Trigonal CaZnAsH from first principles

This crystal was built from CaZnPH (R-3m; itself a constructed crystal) by replacing P by As.

How was it computed?
The geometry is from PBEsol (Quantum ESPRESSO, 45 Ry cutoff) under symmetry constraints. Single-point runs followed with the hybrid HSE06 (VASP). Values from the machine-learned potential PET-MAD-S 1.6 and r2SCAN (VASP) follow a separate relaxation.

Computing times, on virtual CPUs of a shared Intel Xeon server
Method | k-points | One run
PBEsol (Quantum ESPRESSO) | 7×7×7 | 3 min on 2 CPUs
r2SCAN (VASP) | 7×7×7 | not given
HSE06 (VASP) | 4×4×4 | not given
PET-MAD-S 1.6 | n/a | under 1 s on 1 CPU
One run is the wall time to compute the 8-atom cell from scratch, at fixed geometry with those k-points, plus any analysis of its bands, orbitals and charges, which differs between methods.

Where are the atoms?
The crystal is trigonal, R-3m (No. 166, hexagonal axes), with a = 4.090 Å, c = 28.647 Å. Its sites are H 6c (0, 0, 0.1850); As 6c (0, 0, 0.3967); Ca 3a (0, 0, 0), 3b (0, 0, 1/2); Zn 6c (0, 0, 0.2446).

What does the calculation predict?
Property | PBEsol | HSE06 | PET-MAD-S 1.6 | r2SCAN
Band gap (eV) | 0.64 | 1.48 | n/a | 1.12
Formation energy (eV/atom) | −0.691 | n/a | −0.805 | −0.812
Volume per atom (Å³) | 17.29 | n/a | 17.77 | 17.84
Bulk modulus (GPa) | 60 | n/a | 53 | n/a
Harmonic-mean electron mass (m_e) | 0.459 | n/a | n/a | 0.467
Harmonic-mean hole mass (m_e) | 0.26 | n/a | n/a | 0.24
Shear modulus (GPa) | 44 | n/a | 43 | n/a
Debye temperature from elasticity (K) | 404 | n/a | 402 | n/a
Highest TO phonon at Γ (cm⁻¹) | 1297 | n/a | 1243 | n/a

In PBEsol the gap is indirect; the valence edge is mainly As p and H s; the conduction edge is mainly Ca d.

What is known of its stability?
At 0 K, PBEsol finds no imaginary vibration at the zone centre.